Relaxed point defects in RuOsTe4 (P2/m)

Each is one defect in a periodic cell, named by the atoms that it adds and removes. Nearby atoms may have rearranged, and its site needn't be the most stable one. Unless it was free, the lattice is the bulk crystal's, which may come from another functional.

Te in place of one Os atom (Os7Ru8Te33, charge +4), loosely relaxed in r2SCAN+rVV10:
48
Lattice="-10.6066 0 0.0032 -5.3014 8.0848 -6.4165 -5.3014 -8.0848 -6.4165" pbc="T T T"
Te -9.576 -0.24 -10.537
Te -14.7 0.012 -10.531
Os -18.559 -2.015 -9.629
Os -13.256 -2.007 -9.627
Te -18.561 2.026 -9.627
Os -13.256 2.023 -9.624
Te -17.091 -4.052 -8.758
Te -11.763 -4.021 -8.792
Te -16.935 -0.241 -8.723
Te -11.808 0.009 -8.726
Te -11.811 4.036 -8.719
Te -16.936 4.289 -8.723
Te -14.448 -6.058 -7.302
Te -9.097 -6.061 -7.297
Te -14.396 -2.035 -7.274
Te -9.126 -2.013 -7.272
Te -14.432 2.02 -7.271
Te -14.396 6.084 -7.273
Te -9.124 6.057 -7.269
Te -9.215 2.021 -7.056
Ru -10.59 -4.028 -6.453
Ru -5.309 -4.028 -6.421
Ru -10.616 -0.014 -6.385
Ru -5.3 -0.012 -6.416
Ru -15.903 4.056 -6.414
Ru -10.615 4.056 -6.381
Te -11.997 -6.063 -5.789
Te -6.785 -6.061 -5.565
Te -12.083 -2.03 -5.573
Te -6.819 -2.006 -5.563
Te -12.083 6.074 -5.573
Te -6.814 6.052 -5.564
Te -12.113 2.02 -5.55
Te -6.764 2.024 -5.542
Te -9.396 -4.046 -4.112
Te -4.279 -3.794 -4.113
Te -4.126 0.017 -4.074
Te -4.13 4.035 -4.071
Te -9.448 -0.015 -4.043
Te -9.455 4.066 -4.033
Os -13.258 -2.019 -3.211
Os -7.953 -2.027 -3.207
Os -13.258 2.026 -3.213
Os -7.955 2.026 -3.213
Te -11.785 0.016 -2.351
Te -6.46 -0.011 -2.379
Ru -5.289 -0.011 -0.039
Ru -0.008 -0.005 -0.011

Te in place of one Os atom (Os7Ru8Te33, charge -2), relaxed in r2SCAN+rVV10:
48
Lattice="-10.6066 0 0.0032 -5.3014 8.0848 -6.4165 -5.3014 -8.0848 -6.4165" pbc="T T T"
Te -9.754 -0.678 -10.577
Te -14.722 -0.007 -10.465
Te -9.041 1.95 -10.008
Os -18.456 -2.086 -9.6
Os -13.28 -2.043 -9.614
Os -13.21 2.036 -9.619
Te -17.02 -4.062 -8.77
Te -17.06 0.036 -8.751
Te -17.061 4.014 -8.753
Te -11.741 -4.03 -8.74
Te -11.838 -0.022 -8.7
Te -11.817 4.091 -8.72
Te -9.055 -6.054 -7.262
Te -14.424 -2.008 -7.296
Te -9.077 -1.995 -7.272
Te -14.408 2.033 -7.284
Te -9.094 6.048 -7.272
Te -14.417 6.072 -7.305
Te -14.4 -6.052 -7.241
Te -9.102 2.032 -7.186
Ru -15.922 -3.982 -6.447
Ru -10.527 -4.014 -6.442
Ru -15.823 -0.014 -6.4
Ru -10.609 0 -6.404
Ru -10.622 4.048 -6.408
Ru -15.818 4.073 -6.401
Te -11.94 -6.048 -5.552
Te -12.049 -2.033 -5.563
Te -6.788 -1.953 -5.569
Te -12.067 2.026 -5.559
Te -6.791 6.022 -5.568
Te -12.04 6.095 -5.557
Te -6.687 -6.058 -5.534
Te -6.631 2.032 -5.454
Te -9.413 -4.008 -4.056
Te -4.332 -3.553 -4.137
Te -9.397 0.04 -4.083
Te -4.092 0.05 -4.057
Te -9.405 4.014 -4.08
Te -4.077 3.996 -4.062
Os -13.199 -1.954 -3.2
Os -7.948 -1.979 -3.206
Os -13.204 2.021 -3.206
Os -7.917 2.031 -3.145
Te -11.729 0.02 -2.365
Te -6.437 0.013 -2.313
Ru -10.616 -0.026 -0.064
Ru -5.229 -0.003 -0.018

Te in place of one Os atom (Os7Ru8Te33, charge -4), loosely relaxed in r2SCAN+rVV10:
48
Lattice="-10.6066 0 0.0032 -5.3014 8.0848 -6.4165 -5.3014 -8.0848 -6.4165" pbc="T T T"
Te -9.723 -0.656 -10.588
Te -14.731 -0.025 -10.473
Te -9.164 2.02 -10.007
Os -18.447 -2.082 -9.621
Os -13.283 -2.057 -9.606
Os -13.286 2.019 -9.602
Te -17.029 -4.08 -8.788
Te -17.083 0.028 -8.759
Te -17.084 4.008 -8.762
Te -11.74 -4.04 -8.741
Te -11.872 -0.023 -8.682
Te -11.876 4.061 -8.678
Te -14.384 -6.06 -7.251
Te -9.055 -6.059 -7.251
Te -14.431 -2.027 -7.303
Te -9.089 -1.982 -7.269
Te -14.442 2.02 -7.277
Te -9.088 6.024 -7.269
Te -14.427 6.073 -7.299
Te -9.138 2.019 -7.211
Ru -15.89 -4.037 -6.498
Ru -10.55 -4.029 -6.436
Ru -15.831 -0.028 -6.404
Ru -10.656 0.014 -6.386
Ru -10.656 4.025 -6.384
Ru -15.831 4.072 -6.408
Te -12.044 -2.044 -5.562
Te -12.09 2.02 -5.554
Te -12.038 6.088 -5.558
Te -11.961 -6.065 -5.536
Te -6.675 -6.063 -5.505
Te -6.752 -2.004 -5.534
Te -6.644 2.023 -5.468
Te -6.753 6.05 -5.54
Te -4.423 -3.39 -4.173
Te -9.43 -4.02 -4.058
Te -9.391 0.036 -4.092
Te -4.083 0.037 -4.066
Te -9.389 4.001 -4.093
Te -4.08 4.003 -4.071
Os -13.15 -1.963 -3.205
Os -7.984 -1.989 -3.188
Os -13.222 2.02 -3.208
Os -7.908 2.02 -3.15
Te -11.731 0.033 -2.368
Te -6.443 -0.007 -2.32
Ru -10.585 -0.001 -0.079
Ru -5.242 -0.011 -0.02

Te in place of one Os atom (Os7Ru8Te33, charge +3, atomic moments summing to 0.8 μB), loosely relaxed in r2SCAN+rVV10:
48
Lattice="-10.6066 0 0.0032 -5.3014 8.0848 -6.4165 -5.3014 -8.0848 -6.4165" pbc="T T T"
Te -9.57 -0.234 -10.538
Te -14.71 0.011 -10.525
Os -13.264 -2.015 -9.632
Os -7.953 -2.046 -9.623
Os -13.255 2.023 -9.628
Te -7.953 2.027 -9.625
Te -17.077 -4.057 -8.768
Te -11.764 -4.017 -8.79
Te -16.936 -0.234 -8.718
Te -11.806 0.001 -8.742
Te -11.807 4.043 -8.738
Te -16.936 4.286 -8.718
Te -14.461 -6.06 -7.304
Te -9.097 -6.061 -7.292
Te -14.399 -2.031 -7.274
Te -9.126 -2.009 -7.265
Te -14.428 2.023 -7.272
Te -14.398 6.082 -7.274
Te -9.125 6.053 -7.265
Te -9.207 2.024 -7.043
Ru -10.59 -4.029 -6.455
Ru -5.317 -4.028 -6.434
Ru -15.892 -0.009 -6.402
Ru -10.631 -0.011 -6.39
Ru -15.889 4.057 -6.404
Ru -10.633 4.057 -6.385
Te -12.007 -6.063 -5.785
Te -6.783 -6.06 -5.567
Te -12.088 -2.032 -5.564
Te -6.811 -2.006 -5.565
Te -12.09 6.079 -5.563
Te -6.809 6.053 -5.565
Te -12.116 2.021 -5.542
Te -6.747 2.026 -5.536
Te -9.408 -4.048 -4.107
Te -4.273 -3.8 -4.119
Te -9.444 -0.007 -4.061
Te -4.129 0.024 -4.068
Te -4.128 4.027 -4.07
Te -9.447 4.055 -4.056
Os -7.963 -2.023 -3.215
Os -2.654 -1.99 -3.209
Os -13.254 2.023 -3.205
Os -7.949 2.024 -3.21
Te -11.773 0.017 -2.355
Te -6.465 -0.02 -2.372
Ru -5.287 -0.01 -0.04
Ru -0.016 -0.007 -0.019

Te in place of one Os atom (Os7Ru8Te33, charge -1, atomic moments summing to 0.8 μB), loosely relaxed in r2SCAN+rVV10:
48
Lattice="-10.6066 0 0.0032 -5.3014 8.0848 -6.4165 -5.3014 -8.0848 -6.4165" pbc="T T T"
Te -9.682 -0.552 -10.584
Te -14.707 -0.024 -10.481
Te -8.891 2.002 -9.859
Os -18.492 -2.091 -9.612
Os -13.255 -2.05 -9.619
Os -13.204 2.023 -9.63
Te -17.03 -4.057 -8.775
Te -17.031 0.001 -8.764
Te -17.034 4.047 -8.763
Te -11.741 -4.045 -8.745
Te -11.817 -0.029 -8.719
Te -11.813 4.077 -8.728
Te -9.074 -6.059 -7.277
Te -14.412 -2.011 -7.297
Te -9.092 -2.001 -7.274
Te -14.406 2.028 -7.296
Te -14.411 6.069 -7.302
Te -9.098 6.052 -7.273
Te -14.397 -6.058 -7.225
Te -9.15 2.027 -7.102
Ru -15.925 -3.994 -6.456
Ru -10.536 -4.022 -6.44
Ru -15.834 -0.012 -6.408
Ru -10.622 -0.009 -6.397
Ru -15.831 4.068 -6.408
Ru -10.63 4.056 -6.4
Te -11.94 -6.055 -5.567
Te -6.716 -6.056 -5.559
Te -12.055 -2.04 -5.561
Te -6.79 -1.962 -5.572
Te -12.089 2.023 -5.556
Te -6.789 6.019 -5.571
Te -12.053 6.093 -5.559
Te -6.645 2.029 -5.477
Te -4.346 -3.546 -4.16
Te -9.403 -4.013 -4.06
Te -9.413 0.022 -4.069
Te -4.098 0.053 -4.06
Te -9.413 4.028 -4.075
Te -4.093 3.994 -4.062
Os -13.208 -1.951 -3.203
Os -7.946 -1.985 -3.207
Os -13.207 2.022 -3.201
Os -7.928 2.027 -3.169
Te -11.737 0.014 -2.359
Te -6.442 0.013 -2.329
Ru -10.623 -0.027 -0.049
Ru -5.24 -0.006 -0.025

Te in place of one Os atom (Os7Ru8Te33, charge -3, atomic moments summing to 0.8 μB), loosely relaxed in r2SCAN+rVV10:
48
Lattice="-10.6066 0 0.0032 -5.3014 8.0848 -6.4165 -5.3014 -8.0848 -6.4165" pbc="T T T"
Te -9.715 -0.623 -10.573
Te -14.735 -0.026 -10.467
Te -9.12 2.02 -10.019
Os -18.46 -2.087 -9.619
Os -13.278 -2.055 -9.611
Os -13.262 2.02 -9.608
Te -17.025 -4.071 -8.785
Te -17.083 0.035 -8.752
Te -11.743 -4.04 -8.735
Te -11.86 -0.027 -8.692
Te -17.082 4.006 -8.75
Te -11.861 4.067 -8.692
Te -9.051 -6.062 -7.254
Te -14.433 -2.023 -7.302
Te -9.094 -1.989 -7.281
Te -14.439 2.02 -7.277
Te -9.096 6.031 -7.279
Te -14.434 6.066 -7.303
Te -14.395 -6.064 -7.242
Te -9.125 2.018 -7.206
Ru -15.91 -4.019 -6.483
Ru -10.535 -4.029 -6.438
Ru -15.835 -0.029 -6.397
Ru -10.64 0.003 -6.397
Ru -10.642 4.034 -6.397
Ru -15.833 4.071 -6.396
Te -12.049 -2.049 -5.566
Te -6.784 -1.992 -5.558
Te -12.086 2.018 -5.561
Te -6.785 6.032 -5.559
Te -12.047 6.089 -5.568
Te -11.952 -6.063 -5.546
Te -6.68 -6.062 -5.51
Te -6.648 2.022 -5.462
Te -4.413 -3.423 -4.157
Te -9.434 -4.016 -4.05
Te -9.397 0.038 -4.088
Te -4.087 0.044 -4.06
Te -9.394 4.003 -4.091
Te -4.085 3.997 -4.061
Os -13.163 -1.957 -3.201
Os -7.977 -1.987 -3.195
Os -13.211 2.02 -3.206
Os -7.915 2.022 -3.144
Te -11.727 0.024 -2.365
Te -6.444 -0.003 -2.317
Ru -10.609 -0.023 -0.064
Ru -5.233 -0.013 -0.021

One Ru vacancy (Os18Ru17Te72, charge -2), relaxed in r2SCAN+rVV10:
107
Lattice="-5.3072 0 12.8378 -5.3014 12.1271 -6.4165 -5.3014 -12.1271 -6.4165" pbc="T T T"
Te -9.419 0 -10.515
Os -7.939 -2.018 -9.601
Os -7.938 2.019 -9.601
Te -11.751 0 -8.788
Te -9.12 -2.021 -7.27
Te -9.12 2.022 -7.27
Ru -5.301 -8.097 -6.416
Ru -5.301 -4.055 -6.416
Ru -10.604 -4.039 -6.417
Ru -10.593 0 -6.416
Ru -5.301 0 -6.417
Ru -10.604 4.04 -6.417
Ru -5.301 4.055 -6.417
Ru -5.301 8.098 -6.416
Te -6.791 -10.154 -5.561
Te -6.779 -6.084 -5.562
Te -12.083 -2.011 -5.564
Te -6.778 -2.027 -5.56
Te -12.083 2.012 -5.564
Te -6.778 2.027 -5.56
Te -6.779 6.084 -5.562
Te -6.791 10.153 -5.561
Te -4.127 -8.098 -4.07
Te -9.432 -4.045 -4.066
Te -4.131 -4.047 -4.066
Te -9.43 0 -4.064
Te -4.129 0 -4.07
Te -9.432 4.046 -4.066
Te -4.131 4.048 -4.067
Te -4.127 8.099 -4.069
Os -7.954 -6.067 -3.209
Os -2.65 -6.063 -3.208
Os -13.236 -2.034 -3.208
Os -7.951 -2.023 -3.205
Os -13.237 2.035 -3.208
Os -7.952 2.024 -3.205
Os -7.954 6.067 -3.209
Os -2.651 6.064 -3.208
Te -6.478 -8.091 -2.353
Te -6.478 8.091 -2.352
Te -11.776 -4.042 -2.343
Te -6.475 -4.046 -2.349
Te -11.779 0.001 -2.346
Te -6.471 0 -2.348
Te -11.776 4.042 -2.344
Te -6.475 4.046 -2.35
Te -9.124 -6.071 -0.854
Te -3.824 -6.065 -0.854
Te -9.126 -2.022 -0.852
Te -9.126 2.023 -0.852
Te -9.124 6.071 -0.854
Te -3.824 6.066 -0.854
Te -3.811 -2.03 -0.839
Te -3.811 2.03 -0.839
Ru -10.593 -4.05 0.003
Ru -5.317 -4.049 0.003
Ru -10.599 0 -0.002
Ru -5.311 0 0.007
Ru -5.316 4.05 0.002
Ru -10.593 4.05 0.002
Te -12.098 -2.03 0.845
Te -12.098 2.03 0.844
Te -12.085 -6.065 0.86
Te -6.785 -6.071 0.86
Te -6.783 -2.022 0.858
Te -6.783 2.023 0.859
Te -12.085 6.066 0.86
Te -6.785 6.071 0.86
Te -4.133 -4.042 2.349
Te -4.133 4.042 2.349
Te -9.431 -8.091 2.358
Te -9.434 -4.046 2.354
Te -9.438 0 2.353
Te -4.13 0 2.351
Te -9.434 4.046 2.354
Te -9.431 8.092 2.358
Os -7.955 -6.066 3.215
Os -7.958 -2.023 3.211
Os -2.673 -2.035 3.214
Os -7.958 2.024 3.211
Os -2.673 2.035 3.214
Os -7.955 6.067 3.214
Te -11.783 -8.099 4.075
Te -11.778 -4.048 4.071
Te -6.477 -4.045 4.071
Te -11.78 0 4.074
Te -6.479 0 4.069
Te -11.778 4.049 4.071
Te -6.477 4.046 4.071
Te -11.782 8.099 4.075
Te -9.118 -10.153 5.567
Te -9.13 -6.084 5.568
Te -9.131 -2.027 5.566
Te -3.826 -2.011 5.569
Te -9.131 2.028 5.566
Te -3.826 2.012 5.569
Te -9.13 6.084 5.568
Te -9.118 10.154 5.567
Ru -5.305 -4.039 6.422
Ru -5.316 0 6.422
Ru -5.306 4.039 6.422
Te -6.788 -2.022 7.276
Te -6.788 2.022 7.276
Te -4.159 0 8.793
Os -7.971 -2.018 9.607
Os -7.971 2.018 9.607
Te -6.49 0.001 10.521

One Ru vacancy (Os18Ru17Te72, charge -3, atomic moments summing to 1 μB), relaxed in r2SCAN+rVV10:
107
Lattice="-5.3072 0 12.8378 -5.3014 12.1271 -6.4165 -5.3014 -12.1271 -6.4165" pbc="T T T"
Te -9.419 0 -10.517
Os -7.941 -2.018 -9.599
Os -7.941 2.018 -9.6
Te -11.75 0 -8.789
Te -9.122 -2.023 -7.266
Te -9.122 2.023 -7.267
Ru -5.301 -8.099 -6.416
Ru -5.301 -4.06 -6.416
Ru -10.596 0 -6.416
Ru -5.301 0 -6.416
Ru -5.301 4.059 -6.416
Ru -5.301 8.099 -6.416
Te -6.789 -10.152 -5.56
Te -6.779 -6.083 -5.563
Te -12.084 -2.011 -5.563
Te -6.775 -2.027 -5.559
Te -12.084 2.011 -5.564
Te -6.775 2.027 -5.559
Te -6.779 6.083 -5.563
Te -6.789 10.151 -5.56
Te -4.126 -8.099 -4.07
Te -9.43 -4.047 -4.068
Te -4.129 -4.047 -4.069
Te -9.429 0 -4.064
Te -4.126 0 -4.071
Te -9.43 4.046 -4.068
Te -4.129 4.047 -4.069
Te -4.126 8.099 -4.071
Os -7.953 -6.068 -3.209
Os -2.65 -6.064 -3.207
Os -13.236 -2.035 -3.209
Os -7.953 -2.025 -3.205
Os -13.236 2.035 -3.209
Os -7.953 2.024 -3.205
Os -7.953 6.067 -3.209
Os -2.65 6.064 -3.207
Te -6.48 8.09 -2.35
Te -6.48 -8.09 -2.35
Te -11.777 -4.043 -2.343
Te -6.475 -4.046 -2.348
Te -11.782 0 -2.345
Te -6.472 0 -2.346
Te -11.777 4.043 -2.343
Te -6.475 4.046 -2.348
Te -9.125 -6.069 -0.853
Te -3.826 -6.065 -0.853
Te -9.129 -2.02 -0.851
Te -9.129 2.02 -0.851
Te -9.125 6.069 -0.854
Te -3.826 6.065 -0.853
Te -3.809 -2.031 -0.839
Te -3.809 2.031 -0.839
Ru -5.306 -8.089 0.001
Ru -10.596 -4.051 0.001
Ru -5.314 -4.051 0.004
Ru -10.607 0 -0.002
Ru -5.302 0 0.007
Ru -10.596 4.051 0.001
Ru -5.314 4.051 0.004
Ru -5.306 8.088 0.001
Te -12.099 -2.031 0.846
Te -12.099 2.031 0.846
Te -12.083 -6.065 0.86
Te -6.784 -6.069 0.861
Te -6.779 -2.02 0.858
Te -6.779 2.02 0.858
Te -12.083 6.065 0.86
Te -6.784 6.068 0.861
Te -4.131 -4.043 2.347
Te -4.127 0 2.349
Te -4.131 4.043 2.347
Te -9.428 -8.09 2.354
Te -9.433 -4.046 2.351
Te -9.436 0 2.351
Te -9.433 4.046 2.351
Te -9.428 8.09 2.354
Os -7.957 -6.068 3.215
Os -7.956 -2.025 3.212
Os -2.673 -2.035 3.216
Os -7.956 2.025 3.212
Os -2.673 2.035 3.216
Os -7.957 6.068 3.215
Te -11.782 -8.099 4.075
Te -11.779 -4.047 4.073
Te -6.478 -4.047 4.072
Te -11.781 0 4.077
Te -6.478 0 4.069
Te -11.779 4.047 4.073
Te -6.478 4.047 4.072
Te -11.782 8.098 4.075
Te -9.119 -10.151 5.567
Te -9.13 -6.083 5.571
Te -9.133 -2.027 5.566
Te -3.825 -2.011 5.57
Te -9.133 2.027 5.566
Te -3.825 2.011 5.571
Te -9.13 6.083 5.57
Te -9.12 10.152 5.567
Ru -5.302 -4.039 6.421
Ru -5.313 0 6.422
Ru -5.302 4.039 6.421
Te -6.787 -2.023 7.273
Te -6.787 2.023 7.273
Te -4.159 0 8.793
Os -7.968 -2.018 9.606
Os -7.968 2.018 9.606
Te -6.489 0 10.522

One Os vacancy (Os17Ru18Te72, charge -2), relaxed in r2SCAN+rVV10:
107
Lattice="-5.3072 0 12.8378 -5.3014 12.1271 -6.4165 -5.3014 -12.1271 -6.4165" pbc="T T T"
Te -9.441 0.043 -10.49
Os -7.953 -6.052 -9.624
Os -7.953 -2.001 -9.624
Os -7.953 6.042 -9.624
Te -11.765 -0.01 -8.784
Te -9.122 -2.003 -7.271
Te -9.13 2.021 -7.318
Ru -5.326 -8.068 -6.427
Ru -10.607 -4.035 -6.417
Ru -5.302 -4.043 -6.417
Ru -10.616 0.008 -6.396
Ru -10.616 4.033 -6.395
Ru -5.302 8.084 -6.417
Te -6.78 -10.106 -5.561
Te -6.781 -6.062 -5.558
Te -12.087 -2.017 -5.556
Te -6.774 -2.019 -5.563
Te -12.08 2.02 -5.555
Te -6.806 2.02 -5.586
Te -6.775 6.06 -5.563
Te -6.783 10.103 -5.559
Te -4.14 -8.13 -4.074
Te -4.126 -4.066 -4.067
Te -9.433 -4.034 -4.07
Te -9.432 0.002 -4.067
Te -4.125 -0.003 -4.061
Te -9.432 4.038 -4.067
Te -4.125 4.045 -4.06
Te -4.127 8.106 -4.066
Os -7.968 -6.058 -3.209
Os -7.95 -2.02 -3.207
Os -2.651 -2.034 -3.207
Os -7.953 2.02 -3.204
Os -2.651 2.021 -3.207
Os -7.95 6.06 -3.207
Te -6.464 -8.077 -2.367
Te -11.777 -4.035 -2.344
Te -6.477 -4.045 -2.35
Te -11.779 0.002 -2.346
Te -6.472 0.001 -2.349
Te -11.779 4.038 -2.346
Te -6.473 4.039 -2.349
Te -6.478 8.086 -2.349
Te -9.126 -6.059 -0.85
Te -3.821 -6.083 -0.854
Te -9.124 -2.017 -0.853
Te -3.823 -2.031 -0.853
Te -9.132 2.02 -0.854
Te -3.823 2.021 -0.851
Te -9.123 6.058 -0.853
Te -3.821 6.073 -0.851
Ru -5.306 -4.051 0
Ru -10.606 -4.035 0.005
Ru -10.597 0.008 -0.016
Ru -5.305 -0.003 0.004
Ru -0.024 -0.019 -0.009
Ru -10.596 4.033 -0.016
Ru -5.304 4.045 0.003
Ru -10.605 8.076 0.005
Te -12.089 -6.055 0.86
Te -6.786 -6.07 0.861
Te -12.089 -2.003 0.862
Te -6.785 -2.027 0.858
Te -12.081 2.02 0.909
Te -6.79 2.021 0.858
Te -12.089 6.044 0.862
Te -6.783 6.068 0.858
Te -4.133 -4.053 2.347
Te -4.131 4.043 2.35
Te -9.436 -8.088 2.352
Te -9.432 -4.041 2.352
Te -9.446 -0.009 2.371
Te -4.131 -0.002 2.35
Te -9.446 4.049 2.371
Te -9.432 8.082 2.353
Os -7.958 -10.107 3.21
Os -7.961 -6.066 3.214
Os -7.943 -2.029 3.216
Os -2.667 -2.029 3.207
Os -7.948 2.02 3.218
Os -2.661 2.02 3.205
Os -7.944 6.069 3.216
Os -7.961 10.107 3.214
Te -11.783 -8.082 4.063
Te -6.476 -4.053 4.073
Te -11.783 -4.021 4.069
Te -11.77 0.044 4.077
Te -6.477 -0.002 4.069
Te -11.769 3.998 4.077
Te -6.477 4.043 4.07
Te -11.784 8.061 4.07
Te -9.103 -10.107 5.594
Te -9.135 -6.067 5.57
Te -9.126 -2.024 5.567
Te -3.825 -2.027 5.566
Te -9.13 2.021 5.568
Te -3.819 2.021 5.566
Te -9.128 6.065 5.566
Te -9.136 10.108 5.57
Ru -10.586 -0.019 6.431
Ru -5.305 -0.003 6.418
Ru -5.306 4.045 6.417
Ru -10.586 4.06 6.431
Te -6.786 -2.031 7.278
Te -6.785 2.021 7.275
Te -4.135 0.001 8.769
Te -6.482 -0.004 10.481

One Os vacancy (Os17Ru18Te72, charge -3, atomic moments summing to 1 μB), relaxed in r2SCAN+rVV10:
107
Lattice="-5.3072 0 12.8378 -5.3014 12.1271 -6.4165 -5.3014 -12.1271 -6.4165" pbc="T T T"
Te -9.439 0.045 -10.492
Os -7.952 -6.05 -9.625
Os -7.953 -2 -9.625
Os -7.953 6.043 -9.625
Te -11.765 -0.01 -8.783
Te -9.124 -2.003 -7.271
Te -9.136 2.022 -7.32
Ru -5.325 -8.063 -6.427
Ru -10.606 -4.031 -6.417
Ru -5.301 -4.043 -6.416
Ru -10.618 0.007 -6.394
Ru -5.302 8.085 -6.416
Te -6.781 -10.105 -5.57
Te -6.782 -6.061 -5.562
Te -12.09 -2.019 -5.559
Te -6.772 -2.018 -5.564
Te -12.081 2.02 -5.561
Te -6.807 2.021 -5.59
Te -6.773 6.061 -5.564
Te -6.782 10.102 -5.561
Te -4.14 -8.128 -4.074
Te -4.127 -4.065 -4.066
Te -9.433 -4.032 -4.07
Te -9.433 0.004 -4.068
Te -4.125 -0.003 -4.062
Te -9.432 4.039 -4.068
Te -4.125 4.046 -4.061
Te -4.128 8.107 -4.066
Os -7.97 -6.056 -3.211
Os -13.259 -2.017 -3.202
Os -7.952 -2.017 -3.21
Os -2.651 -2.035 -3.208
Os -7.955 2.022 -3.205
Os -2.651 2.021 -3.208
Os -7.952 6.06 -3.21
Te -6.466 -8.076 -2.365
Te -11.779 -4.033 -2.34
Te -6.483 -4.044 -2.346
Te -11.78 0.004 -2.342
Te -6.475 0.002 -2.348
Te -11.78 4.039 -2.342
Te -6.475 4.041 -2.348
Te -6.482 8.086 -2.346
Te -9.129 -6.058 -0.853
Te -3.823 -6.083 -0.855
Te -9.123 -2.019 -0.853
Te -3.825 -2.03 -0.854
Te -9.131 2.021 -0.851
Te -3.831 2.021 -0.855
Te -9.122 6.061 -0.853
Te -3.824 6.072 -0.853
Ru -10.601 -8.079 0.002
Ru -5.318 -8.092 0.023
Ru -5.305 -4.054 -0.001
Ru -10.606 -4.031 0.006
Ru -10.594 0.007 -0.017
Ru -5.31 -0.006 0.003
Ru -0.024 -0.022 -0.009
Ru -10.593 4.036 -0.017
Ru -5.309 4.048 0.004
Ru -10.605 8.074 0.007
Te -12.087 -6.055 0.857
Te -6.789 -6.066 0.857
Te -12.088 -2.002 0.86
Te -6.783 -2.027 0.857
Te -12.076 2.022 0.909
Te -6.789 2.021 0.861
Te -12.088 6.044 0.859
Te -6.782 6.069 0.858
Te -4.133 -4.052 2.346
Te -4.131 0 2.349
Te -4.131 4.042 2.349
Te -9.436 -8.087 2.353
Te -9.429 -4.041 2.352
Te -9.447 -0.01 2.372
Te -9.446 4.051 2.372
Te -9.428 8.084 2.352
Os -7.956 -10.106 3.21
Os -7.958 -6.067 3.214
Os -7.941 -2.029 3.215
Os -2.668 -2.029 3.206
Os -7.952 2.02 3.22
Os -2.657 2.02 3.201
Os -7.941 6.071 3.215
Te -11.786 -8.081 4.067
Te -6.478 -4.052 4.077
Te -11.784 -4.019 4.072
Te -11.774 0.045 4.081
Te -6.479 0 4.075
Te -11.772 4 4.08
Te -6.479 4.042 4.074
Te -11.784 8.061 4.072
Te -9.104 -10.106 5.595
Te -9.137 -6.066 5.569
Te -9.128 -2.025 5.566
Te -3.826 -2.027 5.564
Te -9.13 2.022 5.574
Te -3.821 2.021 5.559
Te -9.129 6.066 5.566
Te -9.138 10.109 5.569
Ru -10.584 -0.022 6.431
Ru -5.299 -0.006 6.419
Ru -10.585 4.064 6.432
Te -6.785 -2.03 7.275
Te -6.778 2.021 7.276
Te -4.135 0.002 8.771
Te -6.486 -0.003 10.485

One Ru vacancy (Os18Ru17Te72, charge -4), relaxed in r2SCAN+rVV10:
107
Lattice="-5.3072 0 12.8378 -5.3014 12.1271 -6.4165 -5.3014 -12.1271 -6.4165" pbc="T T T"
Te -9.421 0 -10.522
Os -7.944 -2.017 -9.601
Os -7.944 2.017 -9.602
Te -11.751 0 -8.788
Te -9.124 -2.023 -7.265
Te -9.124 2.023 -7.266
Ru -5.302 -8.101 -6.417
Ru -5.302 -4.061 -6.417
Ru -10.601 0 -6.417
Ru -5.302 0 -6.417
Ru -5.302 4.061 -6.417
Ru -5.302 8.101 -6.417
Te -6.787 -10.15 -5.558
Te -6.777 -6.08 -5.565
Te -12.084 -2.013 -5.565
Te -6.773 -2.026 -5.558
Te -12.084 2.013 -5.565
Te -6.773 2.026 -5.558
Te -6.777 6.08 -5.565
Te -6.787 10.15 -5.558
Te -4.126 -8.099 -4.072
Te -9.43 -4.047 -4.068
Te -4.129 -4.047 -4.069
Te -9.431 0 -4.068
Te -4.127 0 -4.074
Te -9.43 4.047 -4.068
Te -4.129 4.047 -4.069
Te -4.126 8.099 -4.072
Os -7.952 -6.069 -3.209
Os -2.651 -6.064 -3.208
Os -13.239 -2.034 -3.213
Os -7.956 -2.023 -3.205
Os -13.239 2.034 -3.213
Os -7.956 2.023 -3.205
Os -7.952 6.069 -3.209
Os -2.651 6.064 -3.208
Te -6.48 -8.089 -2.348
Te -11.781 -4.041 -2.342
Te -6.477 -4.044 -2.344
Te -11.785 0 -2.345
Te -6.473 0 -2.343
Te -11.781 4.042 -2.342
Te -6.477 4.044 -2.344
Te -6.48 8.089 -2.348
Te -9.128 -6.066 -0.854
Te -3.826 -6.065 -0.854
Te -9.134 -2.02 -0.851
Te -9.134 2.021 -0.851
Te -9.128 6.066 -0.855
Te -3.826 6.065 -0.854
Te -3.809 -2.03 -0.841
Te -3.808 2.03 -0.84
Ru -5.307 -8.089 0.002
Ru -10.602 -4.052 0.001
Ru -5.308 -4.052 0.004
Ru -10.614 0 -0.004
Ru -5.296 0 0.008
Ru -10.602 4.052 0.001
Ru -5.308 4.052 0.004
Ru -5.307 8.088 0.002
Te -12.102 -2.03 0.845
Te -12.101 2.03 0.845
Te -12.084 -6.065 0.858
Te -6.782 -6.066 0.859
Te -6.776 -2.021 0.855
Te -6.776 2.02 0.855
Te -12.084 6.065 0.858
Te -6.782 6.066 0.859
Te -9.433 -4.044 2.349
Te -4.129 -4.041 2.346
Te -9.438 0 2.347
Te -4.125 0 2.349
Te -9.433 4.044 2.349
Te -4.129 4.041 2.346
Te -9.43 -8.089 2.352
Te -9.43 8.089 2.352
Os -7.958 -6.069 3.214
Os -7.955 -2.023 3.21
Os -2.671 -2.034 3.217
Os -7.955 2.023 3.21
Os -2.671 2.034 3.217
Os -7.958 6.069 3.214
Te -11.785 -8.099 4.076
Te -11.781 -4.047 4.073
Te -6.48 -4.047 4.072
Te -11.784 0 4.078
Te -6.479 0 4.072
Te -11.781 4.047 4.073
Te -6.48 4.047 4.073
Te -11.784 8.098 4.076
Te -9.123 -10.149 5.563
Te -9.133 -6.08 5.569
Te -9.137 -2.026 5.562
Te -3.826 -2.013 5.569
Te -9.137 2.026 5.562
Te -3.826 2.013 5.569
Te -9.133 6.08 5.569
Te -9.123 10.15 5.563
Ru -5.302 -4.038 6.418
Ru -5.309 0 6.421
Ru -5.302 4.039 6.419
Te -6.786 -2.023 7.27
Te -6.786 2.023 7.27
Te -4.16 0 8.792
Os -7.966 -2.017 9.606
Os -7.966 2.016 9.606
Te -6.49 0 10.526
